Relaxed surfaces of CsNdSe2 (P63/mmc)

Miller indices refer to the conventional cell with roughly a = 4.3 Å, c = 16.8 Å. A slab's termination, or an adsorbate's site, needn't be the most stable one. Unless it was free, the lattice is the bulk crystal's, which may come from another functional.

A (0001) slab (4 Cs, 4 Nd and 8 Se atoms), relaxed in r2SCAN+rVV10:
16
Lattice="4.3467 0 0 0 7.5287 0 0 0 33.0451" pbc="T T F"
Cs 2.173 6.291 8.523
Se 0 5.026 10.734
Se 2.173 1.246 10.758
Nd 2.173 3.738 12.338
Nd 0 0.019 12.372
Se 0 2.527 13.959
Se 2.173 6.25 13.965
Cs 2.173 1.253 16.524
Cs 0 5.017 16.521
Se 0 2.486 19.08
Se 2.173 6.292 19.086
Nd 2.173 3.784 20.673
Nd 0 7.503 20.707
Se 2.173 1.261 22.311
Se 0 5.011 22.288
Cs 0 2.527 24.522

A (0001) slab (2 Cs, 2 Nd and 4 Se atoms), relaxed in r2SCAN+rVV10 with the first 3 atoms held:
8
Lattice="4.3467 0 0 -2.1734 3.7644 0 0 0 30.486" pbc="T T F"
Cs 0 2.51 13.963
Se 2.173 1.255 16.523
Nd 0 0 18.13
Se 0 2.51 8.419
Nd 0 0 9.853
Se 2.173 1.255 11.576
Se 0 2.51 19.824
Cs 2.173 1.255 22.196

A (10-10) slab (6 Cs, 6 Nd and 12 Se atoms), relaxed in r2SCAN+rVV10 with the first 8 atoms held:
24
Lattice="4.3467 0 0 0 16.6651 0 0 0 28.9279" pbc="T T F"
Cs 2.173 4.166 13.209
Se 2.173 9.94 13.209
Se 2.173 15.058 13.209
Nd 0 0 14.464
Nd 0 8.333 14.464
Se 2.173 1.607 15.719
Se 2.173 6.725 15.719
Cs 2.173 12.499 15.719
Cs 2.173 12.499 8.104
Se 0 9.921 9.437
Se 0 15.077 9.437
Nd 2.173 8.498 10.787
Nd 2.173 16.5 10.787
Se 0 1.541 11.927
Se 0 6.792 11.927
Cs 0 12.499 11.931
Cs 0 4.166 16.997
Se 0 9.873 17.001
Se 0 15.124 17.001
Nd 2.173 0.166 18.14
Nd 2.173 8.167 18.14
Se 0 1.588 19.491
Se 0 6.744 19.491
Cs 2.173 4.166 20.824

A (10-12) slab (6 Cs, 6 Nd and 12 Se atoms), relaxed in r2SCAN+rVV10:
24
Lattice="4.3467 0 0 0 18.2868 0 0 0 26.8515" pbc="T T F"
Se 0 12.907 8.276
Cs 0 9.417 9.004
Se 2.173 6.471 9.568
Nd 2.173 13.377 10.012
Nd 0 4.709 10.26
Cs 0 18.109 10.349
Se 2.173 2.612 10.472
Se 2.173 11.041 11.644
Se 0 14.623 11.784
Cs 2.173 7.839 12.898
Se 0 4.956 13.111
Nd 2.173 2.944 13.426
Nd 0 12.088 13.426
Se 0 0.932 13.741
Cs 2.173 16.336 13.953
Se 0 9.552 15.068
Se 2.173 13.134 15.207
Se 2.173 3.276 16.38
Cs 0 6.066 16.502
Nd 0 1.179 16.591
Nd 2.173 10.798 16.839
Se 2.173 17.704 17.284
Cs 0 14.758 17.848
Se 0 11.268 18.575

A (10-11) slab (6 Cs, 6 Nd and 12 Se atoms), relaxed in r2SCAN+rVV10 with the first 9 atoms held:
24
Lattice="4.3467 0 0 2.1734 17.0849 0 0 0 28.6676" pbc="T T F"
Se 2.173 8.313 12.522
Se 4.347 16.717 13.134
Nd 4.347 6.469 13.392
Se 2.173 13.305 13.65
Se 2.173 4.625 14.262
Cs 4.347 1.852 14.922
Nd 4.347 14.597 15.228
Cs 2.173 10.256 15.534
Se 4.347 7.484 16.194
Cs 2.173 12.007 8.17
Se 4.347 9.17 8.842
Nd 2.173 7.505 9.839
Se 4.347 14.249 9.963
Se 4.347 5.521 10.494
Cs 2.172 2.859 11.174
Nd 2.173 15.236 11.666
Cs 4.346 11.116 11.907
Se 2.173 16.002 16.689
Nd 2.173 5.539 16.966
Se 4.347 12.498 17.153
Se 4.347 3.879 17.892
Nd 2.173 13.972 18.759
Cs 2.173 1.07 19.005
Se 4.347 14.924 20.267
